Relaxed surfaces of Y2Mo3O12 (Pbcn)

Miller indices refer to the conventional cell with roughly a = 14.0 Å, b = 10.0 Å, c = 10.1 Å. A slab's termination, or an adsorbate's site, needn't be the most stable one. Unless it was free, the lattice is the bulk crystal's, which may come from another functional.

A (112) slab (36 Mo, 144 O and 24 Y atoms), relaxed in r2SCAN with the first 100 atoms held:
204
Lattice="17.2007 0 0 5.5281 19.1803 0 0 0 30.3429" pbc="T T F"
O 7.388 1.403 12.017
Mo 2.103 4.652 12.024
O 13.181 14.648 11.95
O 12.697 9.667 12.147
O 18.394 15.242 12.112
Y 16.924 7.752 12.176
O 3.268 0.894 12.267
O 10.542 15.697 12.395
O 18.245 5.973 12.519
O 10.077 7.996 12.481
O 8.53 13.29 12.611
O 5.474 10.505 12.669
Y 19.688 16.992 12.739
O 11.127 4.052 12.83
O 12.841 17.374 12.822
Mo 12.212 15.73 12.949
Mo 16.045 1.238 13.093
O 17.13 12.916 13.213
O 20.944 18.774 13.22
Y 14.097 19.156 13.304
O 2.527 3.678 13.432
O 5.583 6.463 13.374
O 10.011 10.995 13.523
O 0.515 1.271 13.648
O 18.18 8.972 13.561
O 7.788 16.074 13.776
O 9.863 1.726 13.931
O 15.56 7.301 13.895
Y 11.333 9.216 13.866
Mo 8.953 12.316 14.018
O 20.869 15.565 14.026
O 15.076 2.32 14.092
Y 2.651 1.609 14.319
Mo 10.703 3.221 14.326
O 12.735 7.538 14.431
O 18.286 17.229 14.493
O 15.461 17.814 14.469
O 12.268 15.191 14.627
O 4.581 12.924 14.722
O 7.493 11.658 14.758
O 3.279 10.097 14.876
Y 5.415 10.849 14.882
O 8.238 18.652 14.99
O 7.247 0.455 15.051
O 4.729 1.855 15.099
Mo 5.68 6.967 15.06
Mo 14.28 6.967 15.06
O 6.032 8.692 15.149
Mo 18.809 9.585 15.092
O 12.164 2.849 15.244
O 12.627 10.552 15.159
O 9.794 13.332 15.184
O 16.389 15.192 15.194
O 9.645 4.249 15.292
Mo 20.812 14.299 15.251
Mo 8.14 16.917 15.283
Mo 16.741 16.917 15.283
O 14.183 5.232 15.353
Y 17.005 13.036 15.461
O 19.142 13.787 15.467
O 17.84 10.96 15.62
O 14.928 12.227 15.585
O 10.152 8.693 15.716
O 4.135 6.656 15.85
O 6.96 6.07 15.874
O 9.685 16.346 15.912
Mo 6.189 1.483 16.017
Y 14.241 3.095 16.024
O 1.817 2.384 16.251
O 18.753 8.319 16.317
Mo 13.467 11.568 16.325
O 7.03 2.978 16.412
O 6.86 16.583 16.448
Y 11.088 14.668 16.476
O 14.632 7.81 16.567
O 16.378 3.433 16.695
O 12.409 12.889 16.82
O 21.441 14.912 16.782
O 14.366 1.026 16.911
Y 8.324 4.728 17.039
O 16.838 17.422 16.969
O 1.476 5.11 17.123
O 5.291 10.968 17.13
Mo 18.048 3.466 17.25
Mo 10.209 8.154 17.394
O 5.766 0.652 17.513
O 9.58 6.51 17.52
Y 2.732 6.892 17.604
O 13.891 10.594 17.732
O 16.947 13.379 17.674
O 21.376 17.911 17.823
O 11.879 8.187 17.948
O 12.344 15.888 17.862
O 13.625 3.81 18.076
O 4.026 8.642 18.231
O 9.724 14.217 18.195
Y 5.496 16.132 18.167
Mo 14.79 0.052 18.319
O 9.504 3.301 18.326
O 9.239 9.236 18.392
O 16.13 9.684 7.747
O 14.563 6.248 8.298
O 18.367 11.115 8.49
O 5.249 16.495 8.663
O 15.986 3.919 9.095
Mo 16.772 10.466 9.09
O 7.097 1.851 9.223
O 16.909 18.546 9.179
Y 20.05 12.166 9.293
O 21.212 14.003 9.296
O 15.841 12.027 9.498
Mo 14.917 5.301 9.646
O 4.287 0.29 9.711
O 9.672 8.528 9.718
Y 17.221 2.311 9.765
O 1.483 0.718 9.919
Mo 4.905 15.447 9.948
O 14.494 9.831 10.008
O 4.206 10.783 10.034
O 13.388 4.616 10.272
O 6.989 10.193 10.321
O 10.54 5.944 10.42
O 17.201 9.288 10.383
Y 14.392 13.388 10.404
O 9.214 3.171 10.529
O 11.899 1.771 10.619
Mo 2.967 0.037 10.729
Mo 11.545 0.012 10.74
Mo 7.523 2.59 10.682
Y 11.292 3.905 10.677
O 6.462 14.986 10.736
O 1.286 3.638 10.809
O 18.646 12.776 10.803
O 15.758 6.312 10.872
Mo 9.528 7.338 10.909
O 5.116 8.145 10.883
O 16.114 14.439 10.915
O 6.425 4.009 10.96
O 7.806 6.797 11.029
Mo 5.47 9.891 10.996
O 8.328 17.448 11.018
O 21.074 16.31 11.105
O 3.557 5.324 11.32
Y 5.8 6.059 11.272
O 15.971 1.756 11.39
O 18.425 18.341 11.574
O 15.555 18.925 11.637
Mo 14.276 10.225 11.669
Mo 17.55 13.789 11.755
Y 8.326 15.413 11.824
O 14.243 12.026 11.915
O 15.55 9.507 12.623
O 6.87 14.377 17.72
O 8.177 11.858 18.427
Y 14.095 8.471 18.518
Mo 4.87 10.095 18.588
O 6.865 4.959 18.706
Mo 8.145 13.659 18.674
O 3.996 5.543 18.769
O 0.921 2.948 18.953
O 18.864 18.56 19.023
Y 16.621 17.825 19.071
O 18.547 7.574 19.238
O 14.092 6.436 19.325
Mo 16.951 13.993 19.347
O 14.615 17.087 19.314
O 10.467 0.695 19.383
O 6.307 9.445 19.428
Mo 12.892 16.547 19.434
O 15.606 1.066 19.534
O 3.775 11.108 19.54
O 17.304 15.739 19.46
O 6.663 17.572 19.471
Mo 5.347 4.692 19.603
Mo 13.925 4.667 19.614
O 15.958 8.898 19.607
Y 5.6 0.799 19.666
Mo 9.369 2.114 19.661
O 4.993 2.933 19.724
O 7.679 1.533 19.813
Y 8.028 10.496 19.939
O 11.881 17.94 19.923
O 15.432 13.692 20.022
O 5.219 14.596 19.96
O 3.504 0.088 20.071
O 18.214 13.101 20.309
O 7.926 14.054 20.335
O 15.409 3.986 20.424
Mo 17.515 8.438 20.395
Y 16.873 2.393 20.578
O 12.605 4.414 20.632
O 12.748 15.356 20.625
Mo 7.504 18.584 20.696
O 6.579 11.858 20.844
O 18.41 9.882 21.047
O 9.796 2.853 21.12
Y 19.572 11.718 21.05
O 0.907 0.785 21.248
O 5.511 5.339 21.164
Mo 5.649 13.419 21.253
O 17.171 7.39 21.68
O 4.053 12.77 21.852
O 7.858 17.636 22.044
O 6.291 14.201 22.596

A (112) slab (60 Mo, 240 O and 40 Y atoms), relaxed in r2SCAN with the first 100 atoms held:
340
Lattice="17.2007 0 0 5.5281 19.1803 0 0 0 38.9438" pbc="T T F"
O 1.817 2.384 16.251
O 18.753 8.319 16.317
Mo 13.467 11.568 16.325
O 7.03 2.978 16.412
O 6.86 16.583 16.448
Y 11.088 14.668 16.476
O 14.632 7.81 16.567
O 16.378 3.433 16.695
O 12.409 12.889 16.82
O 21.441 14.912 16.782
O 14.366 1.026 16.911
Y 8.324 4.728 17.039
O 16.838 17.422 16.969
O 1.476 5.11 17.123
O 5.291 10.968 17.13
Mo 18.048 3.466 17.25
Mo 10.209 8.154 17.394
O 5.766 0.652 17.513
O 9.58 6.51 17.52
Y 2.732 6.892 17.604
O 13.891 10.594 17.732
O 16.947 13.379 17.674
O 21.376 17.911 17.823
O 11.879 8.187 17.948
O 12.344 15.888 17.862
O 13.625 3.81 18.076
O 4.026 8.642 18.231
O 9.724 14.217 18.195
Y 5.496 16.132 18.167
Mo 14.79 0.052 18.319
O 9.504 3.301 18.326
O 9.239 9.236 18.392
Y 14.016 8.525 18.619
Mo 4.867 10.137 18.627
O 6.899 14.454 18.731
O 6.921 4.964 18.794
O 4.096 5.55 18.769
O 0.904 2.927 18.928
O 10.417 0.66 19.023
O 18.857 18.574 19.058
O 14.643 17.013 19.176
Y 16.78 17.765 19.182
O 14.074 6.388 19.291
O 18.612 7.371 19.352
O 16.093 8.771 19.4
Mo 8.444 13.883 19.36
Mo 17.044 13.883 19.36
O 17.396 15.608 19.449
Mo 12.973 16.501 19.392
O 15.63 1.068 19.485
O 5.024 2.928 19.495
O 6.327 9.765 19.544
O 6.791 17.469 19.459
Mo 9.448 2.035 19.552
Mo 5.376 4.653 19.584
Mo 13.977 4.653 19.584
O 3.809 11.165 19.592
O 8.347 12.148 19.653
Y 5.641 0.771 19.762
O 7.778 1.523 19.768
O 12.003 17.876 19.921
O 9.092 19.143 19.885
O 21.517 15.609 20.016
O 15.521 4.082 20.213
O 18.324 12.986 20.174
O 15.499 13.572 20.15
Mo 17.554 8.399 20.317
Y 8.405 10.012 20.324
O 13.181 9.3 20.551
O 12.916 15.235 20.618
Mo 7.631 18.484 20.625
O 12.697 4.319 20.748
O 18.394 9.894 20.713
Y 16.924 2.404 20.777
O 8.796 14.726 20.868
O 10.542 10.349 20.996
O 1.045 0.625 21.12
O 10.077 2.648 21.082
O 8.53 7.942 21.212
O 5.474 5.157 21.27
Y 19.688 11.644 21.34
O 12.841 12.026 21.423
O 16.655 17.884 21.431
Mo 12.212 10.382 21.55
Mo 4.373 15.07 21.694
O 17.13 7.568 21.814
O 20.944 13.426 21.821
Y 14.097 13.808 21.904
O 5.583 1.115 21.975
O 8.055 17.51 22.032
O 10.011 5.647 22.124
O 18.18 3.624 22.162
O 6.043 15.103 22.249
O 7.788 10.726 22.376
O 15.56 1.953 22.496
Y 11.333 3.868 22.467
O 15.391 15.558 22.532
Mo 8.953 6.968 22.619
O 3.668 10.217 22.627
O 20.604 16.152 22.693
O 16.256 9.677 7.711
O 14.552 6.232 8.213
O 18.433 11.21 8.56
O 5.229 16.606 8.683
Mo 16.824 10.522 9.049
O 16.052 3.96 9.055
O 7.356 1.926 9.166
O 21.21 14.077 9.217
O 17.022 18.528 9.199
O 15.778 11.982 9.407
Y 20.124 12.223 9.394
Mo 14.958 5.328 9.576
O 1.514 0.827 9.69
O 4.328 0.359 9.834
Y 17.29 2.439 9.884
O 9.847 8.574 9.895
O 14.188 9.698 9.873
Mo 4.864 15.518 9.924
O 4.302 10.8 10.035
O 13.473 4.618 10.266
O 17.105 9.414 10.43
Y 14.482 13.379 10.441
O 7.069 10.206 10.502
O 11.945 1.798 10.584
O 9.337 3.313 10.621
O 10.724 5.991 10.636
Mo 11.636 0.04 10.74
Mo 2.875 0.106 10.654
Mo 7.671 2.66 10.655
O 5.205 8.085 10.746
O 6.398 15.024 10.728
O 15.791 6.378 10.772
O 1.383 3.78 10.888
Y 11.438 3.94 10.852
O 6.498 4.008 10.917
O 7.908 6.744 10.923
O 8.174 17.526 10.908
Mo 9.607 7.336 11.018
Mo 5.501 9.825 11.002
O 18.858 12.936 10.985
O 16.275 14.399 10.983
O 21.008 16.334 11.099
Y 5.91 6.059 11.313
O 3.727 5.381 11.358
O 16.047 1.723 11.464
Mo 13.886 10.065 11.51
O 13.108 14.737 11.575
O 18.544 18.44 11.597
O 15.646 18.934 11.644
O 13.954 11.874 11.743
Y 8.243 15.519 11.803
Mo 17.684 13.869 11.938
O 7.539 1.449 11.975
O 12.273 9.512 11.952
O 10.477 15.792 12.039
Mo 2.222 4.833 12.066
Y 16.772 7.869 12.115
O 2.949 0.942 12.235
O 18.403 6.22 12.397
O 15.103 9.281 12.52
O 18.458 15.293 12.544
O 8.618 13.449 12.601
O 9.911 7.927 12.684
O 5.345 10.255 12.719
Mo 12.115 15.714 12.702
Y 19.78 17.118 12.8
O 12.799 17.327 12.793
O 11.404 3.897 13.032
Mo 16.041 1.297 13.203
O 17.114 12.863 13.245
Y 14.119 19.161 13.219
O 5.747 6.439 13.443
O 21.137 18.789 13.407
O 2.536 3.865 13.508
O 18.157 8.968 13.548
O 10.046 11.108 13.575
O 0.451 1.543 13.824
O 7.76 16.231 13.771
Y 11.236 9.188 13.866
O 9.874 1.677 14.047
O 15.693 7.044 13.965
Mo 8.94 12.403 14
O 14.914 2.331 14.063
O 20.926 15.615 14.073
Y 2.683 1.709 14.299
O 12.861 7.64 14.326
O 12.039 15.042 14.333
Mo 10.743 3.131 14.486
O 18.302 17.364 14.51
O 15.44 17.788 14.48
O 7.435 11.707 14.601
O 4.608 12.948 14.682
O 3.235 10.13 14.879
Y 5.381 10.851 14.855
O 7.254 0.453 15.041
O 4.749 1.859 15.073
Mo 14.311 6.949 15.053
Mo 5.7 6.992 15.127
Mo 18.776 9.579 15.081
O 12.635 10.565 15.145
O 16.486 15.204 15.144
O 8.217 18.746 15.087
O 6.027 8.712 15.23
Mo 20.831 14.309 15.241
O 9.645 4.245 15.303
O 9.666 13.381 15.275
Mo 16.766 16.949 15.271
Mo 8.143 17.006 15.324
O 14.019 5.236 15.4
O 19.158 13.776 15.417
O 12.082 2.713 15.549
Y 17.01 13.035 15.51
O 17.793 10.946 15.617
O 14.925 12.255 15.599
O 10.114 8.697 15.727
O 4.118 6.657 15.824
O 9.691 16.403 15.91
Mo 6.203 1.475 16.009
O 6.936 6.126 16.019
Y 14.215 3.118 16.06
O 15.484 12.41 22.925
Y 8.205 15.418 22.884
Mo 16.218 17.061 22.935
O 12.73 2.133 23.033
O 18.302 11.879 23.12
O 12.307 9.839 23.217
O 7.495 6.282 23.345
O 4.627 7.59 23.327
Y 5.41 5.501 23.434
O 10.338 15.823 23.395
O 3.262 4.76 23.527
O 8.401 13.3 23.543
Mo 14.278 1.53 23.619
O 12.776 14.291 23.641
Mo 5.655 1.588 23.673
Mo 1.59 4.227 23.703
O 12.754 5.156 23.669
O 16.394 9.824 23.714
O 5.934 3.332 23.8
O 9.786 7.971 23.799
Mo 16.721 11.545 23.817
Mo 3.645 8.957 23.863
Mo 8.11 11.587 23.891
O 17.672 16.677 23.871
O 15.166 18.083 23.902
O 19.732 18.97 23.857
Y 17.039 7.686 24.088
O 19.185 8.406 24.065
O 17.813 5.588 24.262
O 14.985 6.83 24.343
O 4.118 1.173 24.433
O 6.98 0.748 24.464
Mo 11.678 15.405 24.458
O 10.382 3.494 24.611
O 9.56 10.897 24.618
Y 19.737 16.827 24.645
O 1.494 2.921 24.871
Mo 13.48 6.134 24.943
O 7.507 16.206 24.88
O 12.547 16.86 24.897
O 6.728 11.492 24.979
Y 11.184 9.349 25.078
O 21.97 16.993 25.12
O 14.661 2.305 25.173
O 12.375 7.429 25.369
O 4.264 9.568 25.396
O 19.885 14.671 25.436
O 16.674 12.097 25.501
O 6.812 18.928 25.537
O 5.307 5.673 25.699
Mo 6.38 17.239 25.741
Y 13.83 18.556 25.725
O 11.016 14.639 25.911
Y 2.641 1.418 26.144
O 9.622 1.209 26.151
Mo 10.305 2.823 26.242
O 17.076 8.281 26.225
O 13.802 5.087 26.343
O 12.51 10.61 26.259
O 3.962 3.243 26.399
O 7.318 9.256 26.424
O 4.017 12.316 26.547
O 19.471 17.594 26.709
Y 5.648 10.668 26.829
O 11.943 2.744 26.905
Mo 20.198 13.703 26.878
Mo 4.736 4.668 27.006
O 10.147 9.025 26.992
O 14.881 17.087 26.968
Y 14.178 3.017 27.141
O 8.467 6.663 27.2
O 3.877 0.096 27.347
O 12.303 18.783 27.3
O 9.313 3.8 27.369
Mo 8.535 8.471 27.434
O 6.374 16.813 27.479
Y 16.511 12.477 27.631
O 18.694 13.155 27.586
O 1.412 2.203 27.845
Mo 16.92 8.712 27.942
Mo 12.814 11.201 27.926
O 14.246 1.01 28.036
O 6.146 4.137 27.961
O 3.563 5.6 27.958
O 14.512 11.792 28.02
O 15.923 14.529 28.026
Y 10.983 14.596 28.092
O 21.037 14.756 28.056
O 16.022 3.512 28.216
O 17.215 10.451 28.198
O 6.63 12.159 28.172
Mo 10.785 18.496 28.203
O 11.696 12.545 28.308
O 13.084 15.224 28.323
Mo 14.75 15.877 28.289
Mo 19.545 18.431 28.29
O 15.351 8.331 28.442
O 10.476 16.739 28.36
Y 7.938 5.157 28.503
O 5.315 9.122 28.514
O 8.947 13.918 28.678
O 18.119 7.736 28.909
Mo 17.556 3.018 29.019
O 12.574 9.962 29.049
O 8.232 8.839 29.071
Y 5.13 16.097 29.06
O 18.093 18.177 29.11
O 20.906 17.709 29.253
Mo 7.462 13.208 29.368
O 6.642 6.555 29.536
Y 2.296 6.313 29.55
O 5.399 0.008 29.745
O 18.411 4.459 29.726
O 15.065 16.61 29.778
Mo 5.597 8.015 29.895
O 6.369 14.576 29.889
O 17.192 1.93 30.261
O 3.987 7.326 30.384
O 7.868 12.304 30.731
O 6.165 8.86 31.233

A (123) slab (48 Mo, 192 O and 32 Y atoms), relaxed in r2SCAN with the first 158 atoms held:
272
Lattice="19.961 0 0 5.4045 25.8921 0 0 0 30.0659" pbc="T T F"
O 9.468 15.56 11.824
O 9.503 0.653 11.94
O 21.898 13.881 12.021
Mo 11.257 0.527 12.09
O 18.429 6.158 12.1
O 3.388 7.092 12.143
Y 13.066 12.039 12.111
O 4.786 12.6 12.126
Mo 16.723 13.379 12.065
O 13.826 17.255 12.078
O 11.303 10.655 12.182
O 14.967 13.257 12.176
O 13.433 21.882 12.162
O 20.026 23.54 12.232
Y 7.443 1.436 12.296
Mo 10.145 19.712 12.282
O 14.38 10.219 12.411
Mo 6.481 13.031 12.351
O 17.23 14.972 12.623
O 23.548 21.414 12.648
O 8.135 6.129 12.712
O 6.601 14.755 12.698
Mo 21.851 15.519 12.676
Y 17.76 1.625 12.835
O 5.403 2.288 12.789
O 21.821 25.722 12.789
Mo 15.334 8.812 12.867
Mo 10.251 9.449 12.922
O 20.182 15.972 13
Y 7.825 16.636 12.953
O 9.169 18.431 13
Mo 3.734 2.742 13.113
O 18.984 3.506 13.091
O 17.45 12.132 13.076
O 7.441 22.739 13.14
O 8.355 3.289 13.166
Mo 19.104 5.23 13.438
O 11.205 8.042 13.378
Y 18.142 16.825 13.492
Mo 20.845 24.441 13.507
O 10.617 5.004 13.612
O 14.282 7.606 13.606
O 22.197 11.169 13.646
O 10.964 20.613 13.557
O 17.556 22.271 13.626
O 11.759 1.006 13.711
Mo 8.862 4.882 13.723
O 20.799 5.661 13.663
Y 12.519 6.222 13.678
O 7.156 12.102 13.688
Mo 14.328 17.734 13.698
O 3.687 4.38 13.768
O 16.082 17.608 13.848
O 16.117 2.701 13.964
O 16.567 9.308 14.026
O 13.834 19.4 13.98
O 13.871 4.495 14.094
Y 2.875 6.411 14.217
O 22.767 15.593 14.18
O 6.305 17.723 14.175
O 7.349 0.344 14.253
O 3.039 1.619 14.281
Y 12.917 21.444 14.317
O 9.487 10.132 14.358
O 12.986 12.262 14.353
O 21.882 23.36 14.439
O 19.186 18.547 14.507
O 1.958 8.455 14.553
O 19.636 25.154 14.569
O 19.671 10.246 14.685
O 18.589 0.957 14.823
Mo 21.425 10.12 14.835
O 8.636 15.752 14.846
Mo 6.93 22.973 14.81
O 12.105 23.475 14.766
O 18.197 5.584 14.907
O 13.556 16.686 14.888
O 21.471 20.249 14.927
Y 23.234 21.633 14.856
O 14.954 22.194 14.871
O 5.175 22.85 14.921
Mo 14.908 3.413 15.027
O 4.828 7.241 14.977
Y 17.611 11.03 15.041
Mo 16.649 22.624 15.096
O 4.587 19.812 15.156
O 8.351 5.116 15.393
O 16.769 24.349 15.443
O 7.437 24.566 15.368
Mo 12.058 25.113 15.421
O 6.623 9.424 15.534
O 15.571 11.882 15.534
O 18.303 15.723 15.457
Y 7.967 11.219 15.58
Mo 5.541 18.406 15.612
Y 12.588 0.337 15.699
O 13.932 2.132 15.745
Mo 20.419 19.043 15.667
O 10.389 25.566 15.745
O 9.191 13.1 15.836
O 7.657 21.726 15.822
O 12.205 6.44 15.885
Mo 13.902 12.336 15.858
O 18.523 12.882 15.911
O 21.373 17.636 16.123
Y 2.944 0.527 16.238
Mo 9.311 14.824 16.183
O 15.727 4.315 16.302
Mo 5.647 8.143 16.252
Mo 19.091 1.436 16.444
O 2.359 5.972 16.372
O 20.786 14.598 16.358
O 11.006 15.254 16.408
Y 22.687 15.815 16.423
O 4.489 17.199 16.352
O 12.404 20.762 16.391
O 17.324 21.696 16.433
O 21.927 10.6 16.456
O 13.855 13.974 16.513
Mo 19.03 14.475 16.468
O 0.884 1.31 16.594
O 18.598 3.102 16.726
O 6.324 12.295 16.709
O 4.078 14.089 16.84
O 6.774 18.902 16.772
O 11.069 1.425 16.92
O 12.974 25.187 16.926
O 17.517 9.937 16.998
O 13.207 11.213 17.026
Y 13.043 16.004 16.962
Y 17.681 5.146 17.062
O 19.655 19.725 17.104
O 23.154 21.856 17.098
O 6.684 7.062 17.184
O 3.989 2.248 17.252
O 4.438 8.855 17.315
O 12.126 18.048 17.298
O 9.879 19.84 17.43
O 16.869 7.176 17.511
O 18.32 0.388 17.633
Y 8.037 5.335 17.601
O 19.718 5.896 17.616
Mo 11.693 6.675 17.556
O 8.796 10.55 17.568
Mo 11.632 19.714 17.58
O 18.805 25.346 17.591
O 6.274 3.951 17.672
O 9.938 6.552 17.666
O 8.404 15.178 17.652
O 14.997 16.835 17.722
Mo 1.451 6.326 17.841
Mo 5.115 13.007 17.772
Y 7.818 20.624 17.786
O 9.351 3.514 17.901
O 12.201 8.268 18.113
O 18.519 14.71 18.139
Mo 16.822 8.814 18.166
O 8.51 25.317 18.202
O 7.208 3.711 7.824
O 6.873 16.062 8.414
O 11.589 24.574 8.621
O 24.611 25.399 8.769
O 17.765 18.925 9.019
O 4.746 3.836 9.231
O 4.35 17.298 9.16
O 1.211 1.413 9.347
Mo 6.544 4.024 9.342
O 4.285 0.631 9.415
O 3.606 7.595 9.389
O 9.858 14.183 9.384
O 13.718 22.534 9.439
Y 3.146 2.352 9.496
Mo 5.805 16.273 9.72
O 20.518 18.55 9.706
O 7.056 5.71 9.861
Mo 10.692 25.095 9.946
Mo 0.187 0.086 10.038
O 11.735 16.205 10.002
Y 22.654 18.244 9.954
O 23.308 20.266 10.042
O 14.067 19.8 10.145
O 5.194 14.73 10.21
Y 12.937 17.962 10.289
Mo 18.885 19.103 10.278
O 17.219 13.156 10.447
O 23.339 23.12 10.429
O 7.158 2.822 10.481
O 9.584 23.782 10.475
O 6.643 24.655 10.641
Mo 10.664 14.89 10.678
Mo 14.325 21.533 10.654
O 5.833 21.712 10.711
O 18.931 20.834 10.772
Mo 3.919 8.251 10.912
O 16.066 21.893 10.886
O 11.972 1.623 11.002
O 3.138 9.875 11.038
O 7.401 12.602 10.99
Mo 24.009 21.654 10.95
Y 7.746 22.709 11.031
Y 7.541 7.39 11.068
O 5.717 8.418 11.128
O 6.689 17.07 11.096
O 11.325 19.022 11.143
O 11.767 25.666 11.244
O 19.073 0.777 11.327
O 11.734 13.623 11.42
O 9.082 20.828 11.422
O 16.022 8.158 11.458
Y 17.998 22.693 11.547
O 2.826 2.679 11.582
O 22.498 16.733 11.566
O 18.366 18.081 11.638
O 9.058 8.867 11.721
Y 2.911 11.936 11.738
O 17.235 24.742 11.699
Y 2.838 9.884 18.242
O 1.698 8.093 18.321
Y 17.843 20.767 18.327
O 5.751 21.372 18.269
Mo 10.268 2.047 18.389
Mo 5.256 2.673 18.439
O 12.425 5.498 18.532
O 4.088 11.717 18.507
O 17.032 18.806 18.627
Mo 24.027 21.675 18.628
O 8.756 22.45 18.591
O 15.142 9.336 18.668
Y 13.075 10.034 18.778
O 19.034 22.651 18.796
O 6.235 1.245 18.891
O 5.971 13.902 19.01
O 12.653 15.377 19.029
Mo 19.255 24.404 19.019
O 9.192 0.8 19.107
O 2.066 5.364 19.084
Mo 15.754 17.611 19.129
Y 12.898 25.296 19.109
Mo 9.334 10.951 19.227
O 12.133 20.21 19.185
Mo 9.191 24.051 19.264
Y 23.035 25.112 19.327
O 11.14 10.843 19.393
O 10.974 24.248 19.365
O 21.04 24.811 19.384
O 11.44 2.463 19.539
O 17.814 8.829 19.543
O 23.37 20.391 19.513
O 16.12 21.493 19.503
O 23.877 23.292 19.537
O 8.733 12.586 19.644
O 7.837 19.548 19.706
O 4.556 3.304 19.849
Y 8.225 14.756 19.768
O 13.961 23.49 19.902
O 14.42 18.428 19.999
O 16.428 16.452 20.157
O 8.621 9.83 20.282
O 18.309 24.904 20.316
O 10.222 15.024 20.537
O 7.98 16.762 20.52
Mo 12.003 15.318 20.686
Mo 14.89 22.153 20.671
O 10.363 18.638 20.816
O 8.499 24.217 20.807
Mo 8.578 18.444 20.889
Y 12.607 19.043 20.982
O 13.794 20.894 21.365
O 12.703 14.014 21.519
O 12.414 16.859 21.501
O 15.742 22.808 21.973
O 8.058 18.872 22.442
